Relaxed surfaces of AsNaCa2Y2S4 (C2/m)

Miller indices refer to the conventional cell with roughly a = 13.3 Å, b = 4.0 Å, c = 9.9 Å, beta = 119.5°. A slab's termination, or an adsorbate's site, needn't be the most stable one. Unless it was free, the lattice is the bulk crystal's, which may come from another functional.

A (31-2) slab (4 As, 8 Ca, 4 Na, 16 S and 8 Y atoms), relaxed in r2SCAN+rVV10:
40
Lattice="8.9465 0 0 0.0413 9.0357 0 0 0 24.0211" pbc="T T F"
As 8.975 9.019 7.516
S 3.661 7.388 7.632
Ca 8.006 2.746 7.73
S 7.189 5.515 7.718
S 5.302 1.672 7.821
S 1.812 3.561 7.809
Na 4.492 4.578 7.782
Ca 0.988 6.308 7.781
Y 2.634 0.871 7.863
Y 6.314 8.083 7.88
S 2.703 0.978 10.528
Ca 7.112 5.402 10.539
Na 3.602 7.19 10.539
Y 5.392 1.806 10.59
As 8.043 2.666 10.588
Y 1.749 3.6 10.56
S 0.933 6.255 10.64
S 6.272 8.17 10.561
Ca 0.071 8.983 10.555
S 4.423 4.379 10.69
S 1.816 3.676 13.332
S 5.307 1.799 13.381
As 7.143 5.388 13.433
Y 0.847 6.249 13.431
Na 2.637 0.864 13.482
Ca 8.074 2.652 13.482
Y 4.49 4.454 13.462
S 3.536 7.076 13.493
Ca 6.21 8.107 13.466
S 8.955 8.92 13.46
Y 8.913 9.007 16.141
Ca 5.251 1.746 16.24
Na 1.747 3.477 16.239
S 4.427 4.493 16.212
S 0.937 6.382 16.2
Y 3.606 7.183 16.159
S 7.997 2.54 16.303
Ca 7.179 5.308 16.291
S 2.578 0.666 16.39
As 6.252 8.07 16.505

A (101) slab (4 As, 8 Ca, 4 Na, 16 S and 8 Y atoms), relaxed in r2SCAN+rVV10:
40
Lattice="4.0184 0 0 0 20.2223 0 0 0 23.9744" pbc="T T F"
S 0 0.075 7.647
S 0 3.829 7.655
Ca 2.009 5.996 7.7
As 0 8.017 7.675
S 0 12.198 7.663
Na 2.009 18.168 7.68
Ca 2.009 10.022 7.797
S 0 15.886 7.8
Y 2.009 1.908 7.883
Y 2.009 14.027 7.936
Y 0 7.996 10.46
S 2.009 14.151 10.542
Ca 0 20.056 10.491
As 2.009 1.923 10.607
Ca 0 4.03 10.551
S 2.009 6.028 10.56
Na 0 11.932 10.59
Y 0 16.098 10.594
S 2.009 17.994 10.56
S 2.009 9.895 10.662
S 0 8.036 13.313
Y 2.009 1.833 13.38
S 0 3.78 13.432
Na 2.009 5.999 13.385
S 0 11.903 13.415
Ca 2.009 13.901 13.423
As 0 16.008 13.367
S 0 20.16 13.414
Y 2.009 9.936 13.514
Ca 2.009 18.098 13.483
Y 0 3.904 16.038
Y 0 16.023 16.091
S 2.009 2.045 16.174
Ca 0 7.909 16.177
S 2.009 5.733 16.311
As 2.009 9.914 16.299
Ca 0 11.935 16.275
S 2.009 14.102 16.319
S 2.009 17.856 16.328
Na 0 19.985 16.294

A (001) slab (4 As, 8 Ca, 4 Na, 16 S and 8 Y atoms), relaxed in r2SCAN+rVV10:
40
Lattice="7.025 0 0 2.2986 7.7011 0 0 0 32.3372" pbc="T T F"
Na 5.118 0.585 7.767
S 7.306 1.979 8.479
S 8.441 5.902 8.481
Y 2.212 3.555 9.457
Y 3.411 7.347 9.512
S 3.48 1.072 10.016
S 4.565 4.912 10.145
Ca 5.828 2.478 10.9
Ca 6.961 6.286 10.909
As 1.148 3.845 11.936
As 7.016 0.008 11.951
Ca 2.378 1.389 12.821
Ca 3.522 5.237 12.822
S 4.746 2.774 13.634
S 5.899 6.63 13.627
Y 5.848 0.352 14.441
Y 6.998 4.201 14.438
S 1.021 1.794 15.335
S 2.165 5.642 15.343
Na 3.487 3.153 16.17
Na 4.635 7.004 16.167
S 4.803 0.661 17.003
S 5.957 4.514 16.994
Y 7 2.104 17.897
Y 8.148 5.956 17.899
S 2.223 3.527 18.71
S 3.376 7.383 18.704
Ca 3.445 1.066 19.516
Ca 4.6 4.92 19.515
As 5.832 2.447 20.387
As 6.973 6.312 20.401
Ca 1.161 3.871 21.428
Ca 2.294 7.679 21.437
S 3.557 5.244 22.192
S 2.343 1.383 22.321
Y 4.711 2.81 22.825
Y 5.909 6.601 22.88
S 5.542 0.477 23.858
S 6.706 4.254 23.856
Na 0.705 1.87 24.57

A (201) slab (6 As, 12 Ca, 6 Na, 24 S and 12 Y atoms), relaxed in r2SCAN+rVV10:
60
Lattice="8.0368 0 0 2.0092 14.3992 0 0 0 27.2471" pbc="T T F"
Na 8.036 3.98 7.719
S 1.977 2.191 8.19
S 6.06 2.19 8.19
Y 8.038 0.42 8.732
Y 4.018 0.482 8.666
S 4.034 12.994 8.779
S 8.022 12.994 8.779
Ca 2.004 10.947 9.317
Ca 6.032 10.954 9.319
As 8.037 8.944 9.58
As 4.018 8.975 9.59
Ca 2.033 7.033 10.057
Ca 6.004 7.033 10.058
S 8.037 4.918 10.33
S 4.019 4.923 10.43
Y 2.03 3.078 10.851
Y 6.007 3.078 10.851
S 4.018 1.14 11.191
S 8.037 1.144 11.232
Na 4.023 13.384 11.674
Na 8.033 13.385 11.676
S 2.006 11.39 12.144
S 6.031 11.387 12.146
Y 4.017 9.497 12.334
Y 8.038 9.488 12.329
S 2.009 7.587 12.816
S 6.028 7.588 12.818
Ca 4.019 5.597 13.217
Ca 8.037 5.601 13.207
As 2 3.545 13.624
As 6.037 3.545 13.623
Ca 4.018 1.493 14.03
Ca 8.037 1.489 14.04
S 4.018 13.901 14.43
S 8.037 13.902 14.431
Y 2.008 12.001 14.918
Y 6.029 11.992 14.913
S 4.015 10.102 15.102
S 8.04 10.099 15.103
Na 2.013 8.104 15.571
Na 6.023 8.105 15.573
S 8.036 5.946 16.015
S 4.019 5.949 16.056
Y 2.029 4.012 16.396
Y 6.007 4.012 16.396
S 4.018 2.167 16.817
S 8.037 2.171 16.917
Ca 2.033 0.056 17.189
Ca 6.004 0.057 17.19
As 2.009 12.545 17.668
As 6.028 12.514 17.658
Ca 4.014 10.535 17.929
Ca 8.042 10.542 17.93
Y 8.036 6.67 18.516
S 2.024 8.495 18.468
S 6.012 8.495 18.468
Y 4.019 6.608 18.581
S 1.977 4.9 19.057
S 6.06 4.899 19.057
Na 8.037 3.11 19.528
